Relaxed structures: I4/m Ba2CaWO6(101) on R-3m Sb2Te3(0001)

4 cells of Ba2CaWO6(101) on 7 of Sb2Te3(0001), with [010] along [41-50]; the film is strained by −4.4% and −4.4% in the plane and +4.3% along its normal. The learned potential PET-MAD placed the film on the substrate, for up to three pairs of terminations. DFT then relaxed up to 6 Å on each side of the interface, with the rest of the substrate held and the rest of the film rigid, and the same atoms of each slab alone.

The interface (32 Ba, 16 Ca, 96 O, 42 Sb, 63 Te and 16 W atoms), relaxed in r2SCAN+rVV10:
265
Lattice="-2.141 11.1251 0 -8.5641 -7.4168 0 0 0 64" pbc="T T F"
Te -6.418 -3.708 6.867
Te -8.559 0 6.867
Te -4.277 0 6.867
Te -10.7 3.709 6.867
Te -6.418 3.709 6.867
Te -2.136 3.709 6.867
Te -4.277 7.417 6.867
Sb -8.56 -2.469 8.558
Sb -4.278 -2.469 8.558
Sb -6.419 1.239 8.558
Sb -2.137 1.239 8.558
Sb -8.56 4.948 8.558
Sb -4.278 4.948 8.558
Sb -2.137 8.656 8.558
Te -8.562 -4.942 10.53
Te -6.421 -1.234 10.53
Te -2.139 -1.234 10.53
Te -8.562 2.474 10.53
Te -4.28 2.474 10.53
Te -6.421 6.183 10.53
Te -2.139 6.183 10.53
Sb -6.423 -3.708 12.498
Sb -8.564 0 12.498
Sb -4.282 0 12.498
Sb 0 0 12.498
Sb -6.423 3.708 12.498
Sb -2.141 3.708 12.498
Sb -4.282 7.417 12.498
Te -8.564 -2.472 14.199
Te -4.282 -2.472 14.199
Te -6.423 1.236 14.199
Te -2.141 1.236 14.199
Te -8.564 4.944 14.199
Te -4.282 4.944 14.199
Te -2.141 8.653 14.199
Te -8.564 -4.945 17.227
Te -6.423 -1.236 17.227
Te -2.141 -1.236 17.227
Te -8.564 2.472 17.227
Te -4.282 2.472 17.227
Te -6.423 6.181 17.227
Te -2.141 6.181 17.227
Sb -6.423 -3.708 18.929
Sb -8.564 0 18.929
Sb -4.282 0 18.929
Sb 0 0 18.929
Sb -6.423 3.708 18.929
Sb -2.141 3.708 18.929
Sb -4.282 7.417 18.929
Te -8.564 -2.472 20.903
Te -4.282 -2.472 20.903
Te -6.423 1.236 20.903
Te -2.141 1.236 20.903
Te -8.564 4.944 20.903
Te -4.282 4.944 20.903
Te -2.141 8.653 20.903
Sb -8.564 -4.945 22.876
Sb -6.423 -1.236 22.876
Sb -2.141 -1.236 22.876
Sb -8.564 2.472 22.876
Sb -4.282 2.472 22.876
Sb -6.423 6.181 22.876
Sb -2.141 6.181 22.876
Te -6.423 -3.708 24.578
Te -8.564 0 24.578
Te -4.282 0 24.578
Te 0 0 24.578
Te -6.423 3.708 24.578
Te -2.141 3.708 24.578
Te -4.282 7.417 24.578
Te -8.564 -2.472 27.606
Te -4.282 -2.472 27.606
Te -6.423 1.236 27.606
Te -2.141 1.236 27.606
Te -8.564 4.944 27.606
Te -4.282 4.944 27.606
Te -2.141 8.653 27.606
Sb -8.564 -4.945 29.308
Sb -6.423 -1.236 29.308
Sb -2.141 -1.236 29.308
Sb -8.564 2.472 29.308
Sb -4.282 2.472 29.308
Sb -6.423 6.181 29.308
Sb -2.141 6.181 29.308
Te -6.433 -3.73 31.302
Te -8.57 -0.001 31.335
Te -4.325 -0.015 31.282
Te -10.676 3.693 31.299
Te -6.391 3.703 31.289
Te -2.144 3.74 31.302
Te -4.277 7.464 31.309
Sb -2.215 1.218 33.117
Sb -8.613 -2.511 33.237
Sb -4.284 -2.508 33.326
Sb -6.489 1.267 33.319
Sb -8.441 4.922 33.301
Sb -4.264 5.095 33.267
Sb -2.03 8.678 33.314
Te -8.583 -5.11 34.827
Te -4.272 2.578 34.846
Te -2.168 -1.195 34.907
Te -6.431 -1.235 35.013
Te -8.546 2.474 35.113
Te -6.379 6.213 35.091
Te -2.144 6.186 35.051
Ca -8.508 -3.134 37.233
Ca -4.231 0.473 37.215
O -8.542 -7.392 38.418
O -6.807 -2.842 38.413
O -9.618 -1.831 38.424
O -2.554 0.897 38.416
O -5.359 1.822 38.403
O -4.772 -1.062 38.53
O -0.523 2.693 38.513
Ba -8.444 5.372 38.492
O -6.389 7.403 38.47
Ba -4.15 9.068 38.522
Ba -7.509 -0.024 38.639
O -7.929 2.695 38.578
Ba -3.225 3.685 38.603
O -5.869 4.496 38.587
O -3.631 6.403 38.585
O -1.589 8.227 38.643
W -5.256 -2.63 39.541
W -0.98 1.098 39.505
W -6.386 3.005 39.538
W -2.112 6.725 39.578
O -5.818 -4.098 40.628
O -1.522 -0.388 40.597
O -8.056 -6.021 40.685
O -3.788 -2.32 40.73
O -6.316 -1.475 40.727
O -6.808 1.474 40.702
O -2.017 2.228 40.744
O -4.818 3.214 40.711
O -2.521 5.167 40.698
O -9.115 -0.491 40.757
Ba -9.562 2.359 40.813
O -7.349 4.093 40.807
Ba -5.287 6.049 40.808
O -3.087 7.788 40.84
Ba -8.511 -3.204 40.883
Ba -4.221 0.509 40.868
Ca -7.422 -0.112 42.13
Ca -3.144 3.592 42.125
Ca -8.506 5.455 42.126
Ca -4.222 9.176 42.131
Ba -5.29 -2.565 43.417
Ba -1.008 1.144 43.417
Ba -6.36 2.998 43.417
Ba -2.078 6.706 43.417
O -7.479 -4.299 43.477
O -3.197 -0.59 43.477
O -5.736 0.236 43.529
O -8.55 1.264 43.477
O -1.454 3.945 43.529
O -4.268 4.972 43.477
O -6.806 5.799 43.529
O -2.524 9.507 43.529
O -8.024 -1.683 43.581
O -3.742 2.025 43.581
O -9.094 3.88 43.581
O -4.812 7.588 43.581
W -8.5 -3.19 44.647
W -4.218 0.518 44.647
W -9.57 2.372 44.647
W -5.288 6.081 44.647
O -8.97 -4.698 45.716
O -4.688 -0.989 45.716
O -10.041 0.865 45.716
O -5.759 4.573 45.716
O -6.984 -2.911 45.768
O -9.521 -2.087 45.817
O -2.702 0.797 45.768
O -5.239 1.621 45.817
O -8.054 2.651 45.768
O -10.592 3.476 45.817
O -3.772 6.36 45.768
O -6.309 7.184 45.817
Ba -7.428 -0.107 45.877
Ba -3.146 3.601 45.877
Ba -8.498 5.455 45.877
Ba -4.216 9.164 45.877
Ca -5.287 -2.572 47.169
Ca -1.005 1.136 47.169
Ca -6.358 2.99 47.169
Ca -2.075 6.699 47.169
Ba -8.5 -3.182 48.463
O -6.407 -1.208 48.524
Ba -4.218 0.526 48.463
Ba -9.57 2.38 48.463
O -2.125 2.5 48.524
O -7.478 4.355 48.524
Ba -5.288 6.089 48.463
O -3.196 8.063 48.524
O -7.875 -5.944 48.575
O -5.881 -4.155 48.628
O -3.593 -2.235 48.575
O -8.946 -0.381 48.575
O -1.599 -0.446 48.628
O -6.952 1.408 48.628
O -4.664 3.327 48.575
O -2.67 5.116 48.628
W -7.428 -0.1 49.694
W -3.146 3.609 49.694
W -8.498 5.463 49.694
W -4.216 9.171 49.694
O -7.898 -1.607 50.763
O -5.912 0.179 50.815
O -3.616 2.101 50.763
O -1.63 3.888 50.815
O -8.969 3.955 50.763
O -6.982 5.742 50.815
O -4.686 7.664 50.763
O -2.7 9.45 50.815
O -7.378 -4.559 50.864
Ba -5.285 -2.579 50.923
O -3.096 -0.851 50.864
O -8.449 1.004 50.864
Ba -1.003 1.129 50.923
Ba -6.356 2.983 50.923
O -4.167 4.712 50.864
Ba -2.074 6.692 50.923
Ca -8.506 -3.175 52.212
Ca -4.224 0.534 52.212
Ca -9.56 2.369 52.215
Ca -5.278 6.078 52.215
O -8.571 -7.37 53.488
O -4.289 -3.662 53.488
Ba -7.422 -0.092 53.473
Ba -3.14 3.617 53.473
Ba -8.502 5.479 53.533
Ba -4.22 9.187 53.533
O -6.834 -2.794 53.612
O -9.612 -1.823 53.639
O -4.864 -1.035 53.64
O -2.552 0.914 53.612
O -5.33 1.885 53.639
O -0.582 2.674 53.64
O -10.117 0.798 53.737
O -7.871 2.693 53.671
O -5.835 4.507 53.737
O -3.589 6.401 53.671
W -5.256 -2.594 54.755
W -0.974 1.114 54.755
W -6.386 3.038 54.828
W -2.104 6.747 54.828
O -8.001 -5.983 55.714
O -5.759 -4.099 55.689
Ba -8.404 -3.284 55.697
O -3.719 -2.274 55.714
O -1.477 -0.391 55.689
Ba -4.122 0.424 55.697
O -6.809 1.473 55.902
Ba -9.651 2.482 55.853
O -7.4 4.12 55.889
O -2.527 5.181 55.902
Ba -5.369 6.191 55.853
O -3.118 7.828 55.889
O -6.289 -1.458 55.965
O -9.11 -0.438 55.973
O -2.007 2.25 55.965
O -4.828 3.271 55.973
Ca -7.399 -0.116 57.107
Ca -3.117 3.592 57.107

The strained slab of I4/m Ba2CaWO6(101) alone (32 Ba, 16 Ca, 96 O and 16 W atoms), relaxed in r2SCAN+rVV10:
160
Lattice="-2.141 11.1251 0 -8.5641 -7.4168 0 0 0 33.6" pbc="T T F"
Ca -8.455 -3.19 6.893
Ca -4.172 0.519 6.892
O -6.634 -2.612 7.728
O -2.351 1.096 7.728
O -9.594 -1.919 8.079
O -5.311 1.791 8.078
Ba -8.377 5.331 8.071
Ba -4.096 9.039 8.073
O -8.771 -4.768 8.21
O -4.491 -1.058 8.211
O -10.087 0.754 8.215
O -7.878 2.688 8.167
O -10.637 3.652 8.156
O -5.806 4.464 8.217
O -3.596 6.396 8.168
O -6.355 7.362 8.153
Ba -7.526 -0.005 8.257
Ba -3.244 3.704 8.257
W -5.252 -2.614 9.122
W -0.969 1.095 9.123
W -6.382 3.007 9.188
W -2.099 6.715 9.188
O -6.021 -4.078 10.082
O -1.74 -0.368 10.083
O -6.372 -1.434 10.217
O -2.09 2.276 10.216
O -6.852 1.497 10.339
O -2.571 5.207 10.341
O -9.141 -0.492 10.393
Ba -9.559 2.353 10.419
O -4.859 3.216 10.394
O -7.386 4.142 10.37
Ba -5.277 6.062 10.42
O -3.103 7.852 10.369
O -8.197 -6.113 10.469
Ba -8.544 -3.194 10.54
O -3.913 -2.405 10.466
Ba -4.262 0.514 10.54
Ca -7.428 -0.112 11.737
Ca -3.147 3.596 11.737
Ca -8.517 5.478 11.716
Ca -4.235 9.187 11.716
Ba -5.287 -2.556 13.02
Ba -1.005 1.152 13.02
Ba -6.357 3.006 13.02
Ba -2.075 6.715 13.02
O -7.476 -4.29 13.081
O -3.195 -0.582 13.081
O -5.733 0.245 13.132
O -8.547 1.272 13.081
O -1.451 3.953 13.132
O -4.265 4.981 13.081
O -6.803 5.807 13.132
O -2.521 9.516 13.132
O -8.021 -1.675 13.185
O -3.739 2.034 13.185
O -9.091 3.888 13.185
O -4.809 7.596 13.185
W -8.497 -3.182 14.25
W -4.215 0.526 14.25
W -9.567 2.381 14.25
W -5.285 6.089 14.25
O -8.967 -4.689 15.319
O -4.685 -0.981 15.319
O -10.038 0.873 15.319
O -5.756 4.582 15.319
O -6.981 -2.903 15.371
O -9.518 -2.079 15.421
O -2.699 0.806 15.371
O -5.236 1.63 15.421
O -8.051 2.66 15.371
O -10.588 3.484 15.421
O -3.769 6.368 15.371
O -6.306 7.192 15.421
Ba -7.425 -0.099 15.48
Ba -3.143 3.61 15.48
Ba -8.495 5.464 15.48
Ba -4.213 9.172 15.48
Ca -5.284 -2.564 16.773
Ca -1.002 1.144 16.773
Ca -6.355 2.999 16.773
Ca -2.072 6.707 16.773
Ba -8.497 -3.174 18.067
O -6.404 -1.2 18.128
Ba -4.215 0.534 18.067
Ba -9.567 2.388 18.067
O -2.122 2.509 18.128
O -7.475 4.363 18.128
Ba -5.285 6.097 18.067
O -3.193 8.071 18.128
O -7.872 -5.936 18.179
O -5.878 -4.147 18.232
O -3.59 -2.227 18.179
O -8.943 -0.373 18.179
O -1.596 -0.438 18.232
O -6.949 1.416 18.232
O -4.661 3.335 18.179
O -2.667 5.124 18.232
W -7.425 -0.091 19.297
W -3.143 3.617 19.297
W -8.495 5.471 19.297
W -4.213 9.18 19.297
O -7.895 -1.599 20.366
O -5.909 0.188 20.418
O -3.613 2.11 20.366
O -1.627 3.896 20.418
O -8.966 3.964 20.366
O -6.979 5.75 20.418
O -4.684 7.672 20.366
O -2.697 9.459 20.418
O -7.375 -4.551 20.467
Ba -5.282 -2.571 20.527
O -3.093 -0.842 20.467
O -8.446 1.012 20.467
Ba -1 1.138 20.527
Ba -6.353 2.992 20.527
O -4.164 4.72 20.467
Ba -2.071 6.7 20.527
Ca -8.503 -3.166 21.815
Ca -4.221 0.542 21.815
Ca -9.557 2.378 21.819
Ca -5.275 6.086 21.819
O -8.568 -7.362 23.091
O -4.286 -3.654 23.091
Ba -7.419 -0.083 23.076
Ba -3.137 3.625 23.076
Ba -8.499 5.487 23.136
Ba -4.217 9.196 23.136
O -6.831 -2.786 23.215
O -9.609 -1.815 23.242
O -4.861 -1.027 23.243
O -2.549 0.922 23.215
O -5.327 1.893 23.242
O -0.579 2.682 23.243
O -10.114 0.807 23.34
O -7.868 2.701 23.275
O -5.832 4.515 23.34
O -3.586 6.41 23.275
W -5.253 -2.586 24.358
W -0.971 1.123 24.358
W -6.383 3.046 24.432
W -2.101 6.755 24.432
O -7.998 -5.975 25.318
O -5.756 -4.091 25.293
Ba -8.401 -3.276 25.3
O -3.716 -2.266 25.318
O -1.474 -0.382 25.293
Ba -4.119 0.432 25.3
O -6.806 1.481 25.505
Ba -9.648 2.491 25.456
O -7.397 4.128 25.493
O -2.524 5.189 25.505
Ba -5.366 6.199 25.456
O -3.115 7.836 25.493
O -6.286 -1.45 25.569
O -9.107 -0.429 25.576
O -2.004 2.258 25.569
O -4.825 3.279 25.576
Ca -7.396 -0.108 26.71
Ca -3.114 3.6 26.71
